Relaxed point defects in TiSnO4 (I41md)

Each is one defect in a periodic cell, named by the atoms that it adds and removes. Nearby atoms may have rearranged, and its site needn't be the most stable one. Unless it was free, the lattice is the bulk crystal's, which may come from another functional.

One Ti vacancy (O64Sn16Ti15, charge -4), loosely relaxed in r2SCAN:
95
Lattice="6.6172 -6.6172 6.1766 6.6172 6.6172 6.1766 -6.6172 -6.6172 6.1766" pbc="T T T"
O 1.391 0.001 1.641
Sn 0.001 0.001 3.003
O 0.003 -2.05 3.092
O 3.369 -1.325 3.245
O 3.371 1.326 3.246
O -2.028 -3.298 4.613
O 2.032 -3.3 4.612
O 4.588 -3.339 4.596
Ti 3.317 0.001 4.622
O 4.588 3.342 4.595
Sn 0.002 -3.35 4.655
O 1.303 0.002 4.74
O -3.266 -5.326 6.15
Ti 0.001 0.002 6.148
O 3.272 -5.326 6.15
Sn 3.321 -3.311 6.211
O 3.32 -1.285 6.153
Ti 6.618 0.001 6.208
O 3.322 1.287 6.154
Sn 3.321 3.313 6.211
O 0.001 -4.609 6.299
O 6.618 -4.498 6.291
O 0.003 -2.016 6.269
O 6.62 -1.959 6.262
O 6.618 1.96 6.263
O 6.62 4.502 6.291
O -1.285 -6.617 7.706
O 1.289 -6.615 7.706
Ti 6.619 -3.436 7.7
Ti 0.002 -3.283 7.745
O 1.277 0.003 7.68
O 5.335 -0.001 7.681
O 7.903 0.002 7.682
Ti 6.619 3.439 7.699
Sn -3.305 -6.616 7.772
Sn 3.308 -6.616 7.772
O 5.23 -6.619 7.818
O -2 -3.291 7.821
O 2.003 -3.293 7.822
O 4.6 -3.333 7.831
Sn 3.309 0.001 7.754
O 4.6 3.337 7.831
O 0.003 -8.648 9.233
O 0.001 -4.584 9.234
O 0.003 -2.043 9.224
O 6.62 -2.004 9.24
O 6.618 2.008 9.24
Sn 0.002 -6.616 9.293
O 6.618 -4.566 9.269
Ti 3.325 -3.265 9.283
Ti 9.913 -3.265 9.282
O 3.389 -1.327 9.332
O 9.846 -1.327 9.332
Sn 0.001 0.001 9.322
Sn 6.619 0.001 9.297
O 3.393 1.329 9.331
O 9.848 1.329 9.332
Ti 3.326 3.267 9.283
Ti 9.913 3.267 9.282
O 3.249 -7.942 9.423
O 3.251 -5.291 9.423
O 1.455 0.004 10.68
O 2.033 -9.958 10.772
Ti 3.303 -6.616 10.8
O 2.033 -3.278 10.772
O 4.589 -3.315 10.789
Sn 6.619 -3.264 10.831
O 8.649 -3.317 10.789
Sn 0.002 -9.913 10.855
O -1.3 -6.617 10.903
O 1.303 -6.615 10.903
O 5.318 -6.617 10.917
Sn 0.002 -3.319 10.856
Ti 3.2 0.001 10.867
O 5.336 0.001 10.931
O 7.902 0.003 10.931
Ti 10.037 0.001 10.868
O 3.298 -7.902 12.33
O 3.301 -5.33 12.331
O 3.349 -1.289 12.325
O 9.886 -1.289 12.326
Ti 6.618 0.001 12.32
Sn 3.299 -9.928 12.388
O 6.619 -4.599 12.444
Sn 3.299 -3.304 12.387
O 6.621 -2.006 12.474
Sn 3.312 -6.616 13.931
O 5.344 -6.617 13.856
Ti 6.619 -3.333 13.922
O 2.021 -9.953 14.007
O 2.021 -3.282 14.007
O 4.618 -3.322 13.997
O 8.621 -3.325 13.998
O 6.617 -4.572 15.4
O 5.165 -6.616 16.857

One Ti vacancy (O64Sn16Ti15, charge -3, atomic moments summing to 0.8 μB), loosely relaxed in r2SCAN:
95
Lattice="6.6172 -6.6172 6.1766 6.6172 6.6172 6.1766 -6.6172 -6.6172 6.1766" pbc="T T T"
O 1.372 -0.003 1.633
O 0.003 -2.037 3.077
Sn 0.002 0.002 3.07
O 3.343 -1.317 3.227
O 3.346 1.318 3.228
O -2.028 -3.298 4.611
O 2.031 -3.301 4.61
O 4.586 -3.33 4.594
Ti 3.322 0.002 4.629
O 4.585 3.335 4.594
Sn 0.002 -3.35 4.656
O 1.305 0.002 4.744
O -3.287 -5.328 6.161
O 3.294 -5.328 6.162
Sn 3.319 -3.306 6.211
O 3.317 -1.282 6.15
Ti 0.001 0.002 6.17
Ti 6.618 0.001 6.213
O 3.32 1.284 6.15
Sn 3.319 3.309 6.21
O 0.001 -4.611 6.297
O 6.619 -4.504 6.299
O 0.003 -2.015 6.268
O 6.62 -1.956 6.255
O 6.618 1.958 6.255
O 6.62 4.505 6.298
O -1.274 -6.617 7.705
O 1.278 -6.614 7.705
Ti 6.619 -3.41 7.694
Ti 0.002 -3.285 7.746
O 1.279 0.002 7.681
O 5.337 0 7.682
O 7.901 0.002 7.682
Ti 6.619 3.413 7.692
Sn -3.275 -6.615 7.77
Sn 3.279 -6.616 7.771
O 5.249 -6.622 7.809
O -2.001 -3.294 7.821
O 2.005 -3.296 7.822
O 4.605 -3.327 7.828
Sn 3.31 0.001 7.754
O 4.605 3.33 7.828
O 0.003 -8.648 9.234
O 0.001 -4.584 9.234
O 0.003 -2.042 9.224
O 6.62 -2.007 9.242
O 6.618 2.01 9.242
Sn 0.002 -6.616 9.297
O 6.618 -4.577 9.253
Ti 3.324 -3.257 9.281
Ti 9.914 -3.256 9.281
O 3.386 -1.326 9.334
O 9.85 -1.326 9.334
Sn 0.001 0.001 9.324
Sn 6.619 0.002 9.302
O 3.388 1.328 9.333
O 9.852 1.328 9.334
Ti 3.325 3.258 9.281
Ti 9.914 3.258 9.281
O 3.275 -7.934 9.405
O 3.276 -5.299 9.406
O 1.452 0.004 10.687
O 2.035 -9.949 10.771
Ti 3.297 -6.615 10.806
O 2.035 -3.284 10.77
O 4.59 -3.315 10.787
Sn 6.619 -3.264 10.832
O 8.648 -3.316 10.787
Sn 0.002 -9.915 10.853
O -1.306 -6.618 10.9
O 1.309 -6.616 10.899
O 5.316 -6.617 10.92
Sn 0.002 -3.317 10.853
Ti 3.197 0.001 10.863
O 5.328 0.001 10.932
O 7.91 0.002 10.932
Ti 10.04 0.001 10.864
O 3.301 -7.899 12.327
O 3.303 -5.333 12.327
O 3.329 -1.287 12.337
O 9.906 -1.287 12.338
Ti 6.618 0.001 12.315
Sn 3.301 -9.924 12.387
O 6.619 -4.6 12.443
Sn 3.301 -3.308 12.387
O 6.62 -2.003 12.473
Sn 3.31 -6.616 13.931
O 5.342 -6.617 13.858
Ti 6.619 -3.33 13.922
O 2.016 -9.946 14.005
O 2.016 -3.289 14.005
O 4.616 -3.32 13.998
O 8.622 -3.321 13.998
O 6.617 -4.573 15.401
O 5.168 -6.616 16.864

One Sn vacancy (O64Sn15Ti16, charge -4), loosely relaxed in r2SCAN:
95
Lattice="6.6172 -6.6172 6.1766 6.6172 6.6172 6.1766 -6.6172 -6.6172 6.1766" pbc="T T T"
Ti 0.002 0.001 0.263
O 1.348 0.002 1.413
O 0.002 -2.083 3.035
Ti -3.297 -3.298 3.098
Ti 3.301 -3.297 3.097
Ti 3.3 3.296 3.097
O 3.332 -1.314 3.183
O 3.333 1.314 3.183
O -2.034 -3.287 4.599
Sn 0.002 -3.302 4.645
O 2.037 -3.289 4.598
O 4.588 -3.318 4.586
Ti 3.212 -0.001 4.644
O 4.588 3.321 4.585
O 1.401 -0.001 4.883
O -3.267 -5.327 6.124
O 3.273 -5.327 6.124
Sn 3.316 -3.306 6.202
O 3.364 -1.294 6.154
O 3.364 1.294 6.154
Sn 3.317 3.307 6.201
O 0.001 -4.603 6.275
O 6.618 -4.594 6.25
O 0.001 -2.016 6.275
O 6.619 -1.98 6.266
O 6.619 1.981 6.265
O 6.619 4.596 6.252
O 5.274 -6.616 7.59
O -1.282 -6.617 7.686
O 1.286 -6.616 7.685
Ti 0.001 -3.278 7.738
O 1.284 0.001 7.709
Sn 3.304 0.001 7.746
O 5.327 0 7.687
O 7.909 0.001 7.688
Sn -3.306 -6.617 7.751
Sn 3.311 -6.617 7.751
Ti 6.619 -3.462 7.812
O -2.001 -3.295 7.815
O 2.004 -3.295 7.816
O 4.592 -3.334 7.819
O 4.593 3.336 7.819
Ti 6.619 3.462 7.812
O 0.003 -8.646 9.214
O 0.001 -4.587 9.215
O 6.617 -4.534 9.211
O 0.002 -2.051 9.241
Sn 0.003 -6.616 9.291
Ti 3.319 -3.319 9.274
O 6.618 -2.003 9.25
Sn 0.002 0.001 9.298
Sn 6.619 0.001 9.28
O 6.617 2.004 9.251
O 3.287 -7.931 9.36
O 3.287 -5.303 9.361
O 3.329 -1.313 9.361
O 9.909 -1.314 9.362
O 3.33 1.314 9.362
O 9.909 1.314 9.363
O 2.032 -9.938 10.762
Ti 3.394 -6.617 10.82
O 2.032 -3.297 10.762
O 4.583 -3.327 10.776
Sn 6.618 -3.315 10.82
O 8.654 -3.329 10.775
Ti 3.223 0 10.823
Ti 10.017 0 10.823
Sn 0.002 -9.881 10.86
O -1.297 -6.618 10.893
O 1.304 -6.617 10.891
Sn 0.002 -3.351 10.861
O 1.332 0.001 10.867
O 5.322 -0.001 10.921
O 7.915 0 10.922
O 5.214 -6.619 11.064
Ti 6.613 -6.616 12.234
O 3.254 -7.911 12.332
Ti -0.004 -6.616 12.341
O 3.256 -5.322 12.332
O 3.349 -1.29 12.3
O 9.888 -1.29 12.301
Ti 6.62 0.001 12.32
Sn 3.303 -9.923 12.379
O 6.618 -4.601 12.45
Sn 3.302 -3.31 12.379
O 6.62 -2.015 12.451
Sn 3.313 -6.617 13.924
O 5.336 -6.617 13.883
Ti 6.619 -3.337 13.915
O 2.027 -9.953 13.996
O 2.027 -3.282 13.996
O 4.616 -3.321 13.992
O 8.621 -3.323 13.992
O 6.617 -4.565 15.418
O 5.289 -6.617 17.043

One interstitial O atom (O65Sn16Ti16, charge -2), loosely relaxed in r2SCAN:
97
Lattice="6.6172 -6.6172 6.1766 6.6172 6.6172 6.1766 -6.6172 -6.6172 6.1766" pbc="T T T"
O 1.236 0.215 1.484
O 2 -2.055 2.104
Ti 3.224 -3.213 3.03
O -0.209 -2.007 3.099
O 3.281 1.305 3.173
O -2.072 -3.339 4.637
O 1.999 -3.259 4.598
O 4.568 -3.325 4.587
O 4.575 3.324 4.605
Sn -0.039 -3.282 4.684
O 1.323 -0.014 4.714
Ti 3.326 0.059 4.67
O 3.291 -5.329 6.14
Ti -0.052 -6.635 6.21
Ti 6.587 -6.55 6.202
O -3.322 -5.378 6.186
Sn 3.308 -3.293 6.173
O 3.326 -1.259 6.165
Ti 6.596 0.137 6.227
O 3.293 1.302 6.188
O -0.018 -4.597 6.291
O 6.555 -4.58 6.262
O -0.016 -1.992 6.304
O 6.573 -1.989 6.292
O 6.639 2.043 6.295
O 6.734 4.633 6.303
O -1.32 -6.611 7.679
O 1.248 -6.598 7.695
Sn 3.282 -6.602 7.746
O 5.316 -6.608 7.667
Ti -0.027 -3.32 7.743
Ti 6.567 -3.237 7.727
O 7.888 -0.057 7.694
O 1.262 0.01 7.689
O 5.331 0.038 7.713
Sn -3.383 -6.772 7.801
O -2.027 -3.307 7.817
O 1.995 -3.307 7.806
O 4.59 -3.295 7.817
Sn 3.293 -0.005 7.772
O 4.56 3.296 7.84
Ti 7.083 3.436 7.814
O -0.013 -8.62 9.223
O -0.013 -4.569 9.241
O 6.576 -4.576 9.238
O -0.004 -2.025 9.243
O 6.598 -1.997 9.233
O 6.669 2.08 9.248
Ti 3.391 3.318 9.245
O 3.299 -7.934 9.337
Sn -0.037 -6.601 9.305
Sn 6.606 -6.604 9.285
Ti 3.273 -3.306 9.271
Ti 9.91 -3.29 9.27
O 9.91 -1.29 9.341
Sn 6.619 0.049 9.308
O 3.304 -5.322 9.361
O 3.281 -1.307 9.377
O 3.293 1.299 9.377
O 10.003 1.3 9.444
O -2.919 -7.849 9.552
O 4.595 -3.287 10.736
Sn -0.037 -9.892 10.832
O 1.983 -9.93 10.786
Ti 3.268 -6.682 10.827
O 2.023 -3.341 10.766
Sn 6.615 -3.302 10.826
O 8.642 -3.299 10.778
Ti 9.906 0.007 10.811
O 5.341 -6.664 10.909
O 1.306 -6.617 10.91
Sn -0.018 -3.282 10.873
O 1.289 0.046 10.899
Ti 3.268 0.05 10.855
O 5.31 0.04 10.91
O 7.909 0.005 10.922
O -1.262 -6.463 10.965
O 3.488 -5.391 12.187
O 3.29 -7.902 12.344
Sn 3.352 -3.355 12.346
O 3.313 -1.311 12.27
O 9.902 -1.274 12.333
Sn 3.235 -9.946 12.394
Ti 6.589 -6.611 12.351
O 6.602 -4.606 12.441
Sn 9.921 -3.293 12.402
O 6.602 -1.991 12.436
O 2.147 -4.16 13.839
O 5.319 -6.605 13.859
Sn 3.279 -6.502 13.917
Ti 6.629 -3.312 13.924
O 1.969 -9.919 14.022
O 4.612 -3.258 13.97
O 8.576 -3.304 13.994
O 6.581 -4.577 15.392
Sn 6.596 -6.611 15.467
O 5.313 -6.661 17.096

One interstitial O atom (O65Sn16Ti16, charge -1, atomic moments summing to 0.9 μB), loosely relaxed in r2SCAN:
97
Lattice="6.6172 -6.6172 6.1766 6.6172 6.6172 6.1766 -6.6172 -6.6172 6.1766" pbc="T T T"
O 1.267 0.104 1.519
O 1.873 -2.259 2.125
Ti -3.249 -3.295 3.091
Ti 3.221 -3.273 3.061
O -0.264 -1.982 3.129
O 3.303 1.325 3.186
O -2.067 -3.347 4.635
O 2 -3.279 4.62
O 4.563 -3.312 4.579
O 4.587 3.333 4.594
Sn -0.037 -3.278 4.693
O 1.317 0.003 4.725
Ti 3.311 0.049 4.67
O 3.307 -5.325 6.142
Ti -0.027 -6.624 6.203
Ti 6.602 -6.555 6.198
O -3.316 -5.362 6.17
Sn 3.313 -3.288 6.187
O 3.322 -1.257 6.158
Ti 6.574 0.112 6.215
O 3.32 1.303 6.177
Sn 3.33 3.325 6.224
O -0.013 -4.596 6.294
O 6.598 -4.587 6.272
O -0.012 -1.984 6.304
O 6.591 -1.991 6.286
O 6.529 2.023 6.273
O 6.666 4.626 6.292
O -1.287 -6.599 7.685
O 1.271 -6.603 7.691
Sn 3.301 -6.609 7.748
O 5.332 -6.589 7.668
Ti -0.031 -3.312 7.745
Ti 6.59 -3.239 7.734
O 1.276 0.02 7.691
O 5.336 0.015 7.719
O 7.902 0.004 7.684
Sn -3.326 -6.674 7.78
O -2.019 -3.299 7.817
O 2.003 -3.302 7.811
O 4.607 -3.291 7.815
Sn 3.301 0.004 7.767
O 4.605 3.313 7.842
Ti 6.821 3.412 7.798
O -0.009 -8.625 9.221
O -0.003 -4.573 9.234
O 6.605 -4.565 9.233
O 0.005 -2.023 9.242
O 6.627 -1.995 9.235
Sn -0.006 -6.605 9.304
Sn 6.599 -6.585 9.299
Ti 3.277 -3.308 9.257
Ti 9.922 -3.297 9.282
Sn 6.636 0.043 9.304
O 6.646 2.075 9.256
O 3.307 -7.925 9.354
O 3.311 -5.315 9.359
O 3.291 -1.303 9.378
O 9.92 -1.29 9.362
O 3.305 1.302 9.379
O 9.949 1.3 9.397
O -3.067 -7.849 9.482
O 4.616 -3.29 10.725
Sn -0.03 -9.896 10.833
O 1.994 -9.927 10.773
Ti 3.275 -6.64 10.828
O 2.036 -3.332 10.761
Sn 6.636 -3.295 10.833
O 8.656 -3.3 10.789
Ti 3.292 0.023 10.839
Ti 9.917 0.024 10.822
O 1.31 -6.593 10.919
O 5.331 -6.613 10.923
O -1.273 -6.542 10.934
Sn -0.003 -3.293 10.858
O 1.304 0.025 10.91
O 5.318 0.023 10.912
O 7.922 0.015 10.924
O 3.453 -5.386 12.248
O 3.301 -7.91 12.325
Sn 3.385 -3.34 12.323
O 3.308 -1.301 12.309
O 9.925 -1.27 12.326
Sn 3.246 -9.943 12.388
Ti 6.593 -6.607 12.363
O 6.603 -1.991 12.448
O 6.602 -4.594 12.455
O 2.028 -4.023 13.721
Sn 3.306 -6.594 13.92
O 5.338 -6.613 13.871
Ti 6.636 -3.311 13.925
O 1.986 -9.911 14.017
O 4.58 -3.273 13.996
O 8.606 -3.303 13.999
O 6.591 -4.576 15.396
Sn 6.62 -6.611 15.474
O 5.323 -6.617 17.094

One interstitial Ti atom (O64Sn16Ti17, charge +4), loosely relaxed in r2SCAN:
97
Lattice="6.6172 -6.6172 6.1766 6.6172 6.6172 6.1766 -6.6172 -6.6172 6.1766" pbc="T T T"
O 1.327 0.023 1.448
O 0.159 -2.03 3.086
Sn 0.304 0.147 3.139
Ti 3.339 -3.273 3.153
O 3.272 -1.283 3.185
O 3.263 1.314 3.2
O -2.019 -3.127 4.46
O 2.068 -3.334 4.609
O 4.581 -3.279 4.59
O 4.599 3.338 4.59
Sn 0.087 -3.427 4.723
Ti 3.372 0.043 4.67
O 1.342 0.044 4.834
O -3.234 -5.306 6.097
O 3.388 -5.289 6.111
O 3.322 -1.274 6.121
Ti -0.002 -6.643 6.2
Sn -3.257 -3.272 6.214
Sn 3.325 -3.28 6.231
Ti -0.009 -0.077 6.235
Ti 6.547 -0.072 6.241
O 3.403 1.311 6.173
Sn 3.361 3.359 6.195
O -0.074 -4.658 6.303
O 6.529 -4.661 6.327
O -0.011 -2.05 6.259
O 6.61 -2.018 6.262
O 6.564 1.985 6.277
O 6.617 4.583 6.317
O -1.272 -6.658 7.695
Sn -3.263 -6.565 7.749
O 1.244 -6.596 7.673
Sn 3.231 -6.477 7.7
Ti 6.613 -3.295 7.735
O 1.256 -0.015 7.65
Sn 3.292 -0.039 7.722
O 5.331 -0.026 7.711
O 7.894 0.03 7.665
Ti 6.8 3.167 7.678
O -2.007 -3.29 7.841
Ti -0.025 -3.339 7.791
O 2.001 -3.338 7.817
O 4.612 -3.27 7.85
O 5.287 -6.887 7.933
O 4.564 3.508 7.982
O 0.052 -8.698 9.236
O -0.01 -4.613 9.236
O 6.606 -4.541 9.235
O 0.033 -2.037 9.226
O 6.656 -2.033 9.231
O 6.599 2.023 9.232
Ti 4.894 -8.317 9.29
O 3.086 -7.921 9.34
Sn -0.007 -6.659 9.294
Ti 3.287 -3.273 9.279
Ti 9.869 -3.293 9.292
Sn -0.009 -0.02 9.294
Sn 6.648 -0.023 9.3
O 3.269 1.26 9.342
O 3.286 -5.31 9.374
O 3.258 -1.289 9.362
O 9.885 -1.3 9.379
O 9.942 1.312 9.363
O 5.296 -6.901 10.673
Sn -0.004 -3.313 10.834
O 2.026 -3.326 10.799
O 4.587 -3.268 10.752
O 8.65 -3.312 10.797
Ti 9.933 -0.002 10.802
Sn -0.044 -9.977 10.861
O 1.995 -9.983 10.851
O -1.297 -6.643 10.902
O 1.27 -6.576 10.928
Ti 3.141 -6.483 10.895
Sn 6.619 -3.289 10.856
Ti 3.376 -0.084 10.881
O 1.292 -0.022 10.945
O 5.307 -0.036 10.882
O 7.919 0.036 10.933
O 3.296 -7.869 12.293
O 3.375 -5.323 12.326
O 3.311 -1.27 12.339
O 9.917 -1.232 12.344
Ti 0.034 -0.062 12.312
O 6.491 -4.657 12.421
Sn 3.348 -3.29 12.363
O 6.601 -2.018 12.478
O 5.326 -6.657 13.867
Sn 3.302 -6.629 13.943
O 8.577 -3.41 13.881
Ti 6.518 -3.338 13.882
O 2.011 -9.929 13.979
O 2.034 -3.36 13.963
O 4.601 -3.297 14.005
O 6.693 -4.613 15.418
Ti 9.513 -3.585 15.432
O 5.316 -6.653 17.088

One interstitial Sn atom (O64Sn17Ti16, charge +4), loosely relaxed in r2SCAN:
97
Lattice="6.6172 -6.6172 6.1766 6.6172 6.6172 6.1766 -6.6172 -6.6172 6.1766" pbc="T T T"
O 1.206 -0.029 1.514
Ti 3.364 3.247 3.144
O -0.055 -1.913 3.224
O 3.328 -1.232 3.207
O 3.273 1.323 3.173
O -2.009 -3.363 4.546
O 2.061 -3.282 4.572
O 4.597 -3.332 4.614
O 4.606 3.23 4.633
Sn 0.034 -3.324 4.692
O 1.279 0.074 4.719
Ti 3.216 0.104 4.709
O 3.321 -1.24 6.121
Ti 6.459 -0.109 6.12
Ti -0.055 -6.555 6.239
Ti 6.56 -6.493 6.151
O -3.361 -5.31 6.157
O 3.262 -5.292 6.153
Sn -3.275 -3.33 6.196
Sn 3.289 -3.27 6.226
O 6.559 -1.977 6.247
O 3.269 1.315 6.166
O -0.004 -4.574 6.306
O 6.615 -4.557 6.296
O -0.008 -1.962 6.262
O 6.836 2.042 6.393
O 5.295 -6.666 7.688
Sn -3.375 -6.578 7.743
O -1.326 -6.576 7.688
O 1.257 -6.616 7.677
Ti 0.015 -3.189 7.735
O 7.896 -0.138 7.726
O 1.265 0.016 7.682
O 5.322 0.071 7.687
Sn 6.412 3.685 7.729
Sn 3.272 -6.58 7.751
O 4.608 -3.276 7.819
Ti 6.669 -3.283 7.774
O -2.02 -3.181 7.828
O 1.996 -3.23 7.834
Sn 3.275 0.005 7.761
O 4.478 3.371 7.805
O 9.656 1.325 9.113
O 6.814 2.041 9.115
O 0.001 -4.555 9.203
O 6.635 -4.532 9.215
Ti 3.312 -3.272 9.248
O -0.014 -1.983 9.241
O 6.581 -2.021 9.245
Ti 3.229 -9.948 9.33
O -0.049 -8.598 9.261
Sn -0.018 -6.568 9.28
Sn 6.541 -6.518 9.313
O 3.25 1.342 9.34
Ti -3.164 -9.698 9.359
O 3.269 -7.872 9.404
O 3.268 -5.279 9.357
O 3.331 -1.265 9.391
Sn 6.482 -0.04 9.358
O 9.953 -1.333 9.506
O 4.631 -3.351 10.735
Sn 0.011 -9.919 10.832
O 2.022 -9.896 10.791
Ti 3.24 -6.598 10.757
Sn 0.052 -3.326 10.805
O 2.079 -3.279 10.79
O 8.641 -3.303 10.753
Ti 3.256 0.056 10.823
O 1.263 -6.573 10.938
O -1.343 -6.525 10.901
Sn 6.637 -3.283 10.86
Ti 9.837 0.039 10.888
O 1.28 0.086 10.923
O 5.253 0.113 10.939
O 7.868 0.055 10.893
O 5.243 -6.47 10.966
O 3.315 -7.923 12.227
O -0.091 -1.883 12.245
Sn 3.444 -3.174 12.314
O 3.303 -1.199 12.298
O 9.892 -1.227 12.282
Ti 6.625 -6.539 12.36
Sn 9.857 -3.264 12.363
O 6.566 -1.962 12.444
O 6.635 -4.568 12.482
O 3.057 -5.27 12.555
O 5.374 -6.559 13.868
Ti 1.75 -4.936 13.918
Ti 6.647 -3.233 13.925
O 2.017 -9.839 13.992
Sn 3.483 -7.016 13.955
O 4.584 -3.241 13.997
O 8.592 -3.221 13.995
O 1.994 -3.065 13.964
O 6.624 -4.536 15.388
Sn 6.631 -6.565 15.484
O 5.25 -6.436 17.04

One interstitial Sn atom (O64Sn17Ti16, charge +2), loosely relaxed in r2SCAN:
97
Lattice="6.6172 -6.6172 6.1766 6.6172 6.6172 6.1766 -6.6172 -6.6172 6.1766" pbc="T T T"
O 1.219 -0.089 1.523
O 3.321 -1.256 3.23
O 3.254 1.326 3.177
O -0.039 -1.842 3.395
O -2.022 -3.358 4.592
O 2.065 -3.286 4.616
O 4.623 -3.318 4.635
O 4.586 3.256 4.6
Sn 0.029 -3.354 4.702
Ti 3.205 0.077 4.679
O 1.286 0.112 4.773
O 3.314 -1.25 6.135
Ti 6.407 -0.105 6.116
Ti 0.043 -6.622 6.229
O -3.362 -5.315 6.177
O 3.323 -5.311 6.187
Sn -3.296 -3.298 6.22
Sn 3.319 -3.278 6.237
O 3.313 1.311 6.163
O 0.021 -4.607 6.308
O 6.599 -4.571 6.32
O -0.023 -1.977 6.288
O 6.599 -1.998 6.264
Ti 7.825 2.027 7.615
O 5.363 -6.904 7.73
O -1.299 -6.607 7.683
O 1.291 -6.643 7.687
Sn 3.318 -6.634 7.749
Ti -0.002 -3.244 7.703
O 1.255 0.023 7.688
O 5.31 0.013 7.7
O 7.835 0.035 7.726
Sn 6.28 4.127 7.709
Sn -3.33 -6.607 7.762
O -2.006 -3.278 7.828
O 2.008 -3.255 7.834
O 4.625 -3.264 7.833
Ti 6.627 -3.248 7.759
Sn 3.262 0.004 7.757
O 4.425 3.398 7.824
O 0.027 -4.585 9.186
O 6.629 -4.529 9.21
O -0.013 -1.998 9.193
Ti 3.25 -9.963 9.332
O -0.01 -8.621 9.257
Sn -0.018 -6.6 9.269
O 3.297 -5.306 9.34
Ti -3.269 -3.302 9.291
Ti 3.264 -3.293 9.276
O 6.607 -2.029 9.253
O 3.303 1.332 9.346
O 9.715 1.37 9.26
O 6.766 1.959 9.263
Ti -3.203 -9.812 9.358
O 3.291 -7.897 9.419
Sn 6.568 -6.48 9.372
O 3.316 -1.27 9.396
O 9.955 -1.281 9.41
Sn 6.531 -0.058 9.37
O 4.639 -3.344 10.73
O 8.634 -3.289 10.743
Sn 0.014 -9.925 10.834
O 2.017 -9.908 10.813
Ti 3.177 -6.627 10.792
Sn 0.025 -3.328 10.758
O 2.079 -3.278 10.788
Ti 3.337 0.046 10.838
Ti 9.929 0.091 10.825
O 1.279 -6.693 10.884
O -1.355 -6.604 10.862
Sn 6.64 -3.296 10.863
O 7.898 -0.005 10.941
O 1.316 0.157 10.871
O 5.238 -6.444 10.998
O 5.276 0.064 10.951
O -0.089 -1.757 12.02
Ti 0.078 -13.088 12.268
O 3.31 -7.872 12.307
O 0.125 -4.762 12.258
O 3.306 -1.231 12.296
O 9.941 -1.241 12.269
Ti 6.556 -6.557 12.38
Sn 9.844 -3.273 12.353
Sn 3.503 -3.229 12.353
O 6.586 -1.977 12.438
O 2.967 -5.209 12.528
O 6.632 -4.576 12.474
Sn 3.328 -6.7 13.946
O 5.318 -6.551 13.865
Ti 6.648 -3.274 13.947
O 2.002 -9.851 13.998
O 4.682 -3.275 14.017
O 8.586 -3.258 13.992
O 2.213 -3.047 14
O 6.648 -4.558 15.398
Sn 6.603 -6.591 15.458
O 5.26 -6.382 17.016

One interstitial Sn atom (O64Sn17Ti16, charge +3, atomic moments summing to 0.9 μB), loosely relaxed in r2SCAN:
97
Lattice="6.6172 -6.6172 6.1766 6.6172 6.6172 6.1766 -6.6172 -6.6172 6.1766" pbc="T T T"
O 1.209 -0.074 1.524
Ti 3.396 -3.17 3.172
O 3.309 -1.249 3.224
O 3.257 1.33 3.176
O 0.029 -1.86 3.368
O -2.015 -3.351 4.577
O 2.056 -3.304 4.618
O 4.607 -3.325 4.611
O 4.597 3.261 4.606
Sn 0.028 -3.368 4.706
Ti 3.206 0.087 4.683
O 1.283 0.117 4.767
O 3.314 -1.25 6.125
Ti 6.415 -0.114 6.114
Ti 0.026 -6.609 6.248
O -3.367 -5.311 6.171
O 3.336 -5.313 6.182
Sn -3.287 -3.301 6.215
Sn 3.314 -3.279 6.232
O 6.585 -1.994 6.245
O 3.305 1.311 6.166
O 0.011 -4.605 6.319
O 6.601 -4.571 6.314
O -0.016 -1.979 6.278
Ti 7.932 1.919 7.636
O 5.365 -6.941 7.73
O -1.306 -6.607 7.686
O 1.289 -6.635 7.687
Sn 3.314 -6.635 7.743
Ti 0 -3.231 7.716
O 1.257 0.015 7.686
O 5.314 0.013 7.694
O 7.85 -0.032 7.732
Sn 6.299 4.143 7.731
Sn -3.341 -6.595 7.759
O -2.007 -3.258 7.829
O 2.01 -3.257 7.834
O 4.63 -3.256 7.82
Ti 6.632 -3.23 7.77
Sn 3.266 -0.004 7.754
O 4.488 3.377 7.809
O 0.02 -4.588 9.186
O 6.62 -4.519 9.205
O -0.006 -2 9.213
O 9.664 1.378 9.206
O 6.746 2.004 9.201
Ti 3.234 -9.977 9.329
O -0.009 -8.618 9.256
Sn -0.016 -6.597 9.274
O 3.322 -5.309 9.329
Ti -3.271 -3.309 9.294
Ti 3.282 -3.303 9.268
O 6.6 -2.022 9.259
O 3.292 1.332 9.339
O 3.277 -7.896 9.417
Sn 6.57 -6.47 9.37
O 3.322 -1.27 9.397
O 9.959 -1.282 9.429
Sn 6.515 -0.045 9.367
O 4.636 -3.343 10.741
O 8.635 -3.293 10.746
Sn 0.007 -9.926 10.824
O 2.019 -9.912 10.804
Ti 3.197 -6.631 10.781
Sn 0.034 -3.346 10.763
O 2.082 -3.303 10.775
Ti 3.341 0.038 10.834
Ti 9.889 0.088 10.826
O -1.351 -6.575 10.872
O 1.271 -6.633 10.908
Sn 6.638 -3.294 10.869
O 7.885 0.028 10.929
O 1.306 0.14 10.879
O 5.241 -6.461 10.985
O 5.272 0.082 10.95
O -0.001 -1.832 12.097
Ti 0.068 -13.062 12.261
O 3.312 -7.878 12.289
Sn 3.468 -3.214 12.345
O 3.3 -1.219 12.296
O 9.922 -1.238 12.262
Ti 6.575 -6.567 12.381
O 0.114 -4.675 12.379
Sn 9.86 -3.273 12.351
O 6.588 -1.974 12.446
O 6.628 -4.575 12.484
O 2.968 -5.208 12.559
Sn 3.357 -6.746 13.946
O 5.331 -6.564 13.864
Ti 6.64 -3.271 13.939
O 2.003 -9.837 13.995
O 4.64 -3.258 14.013
O 8.605 -3.253 13.993
O 2.081 -3.002 13.978
O 6.637 -4.56 15.393
Sn 6.606 -6.594 15.461
O 5.269 -6.423 17.037
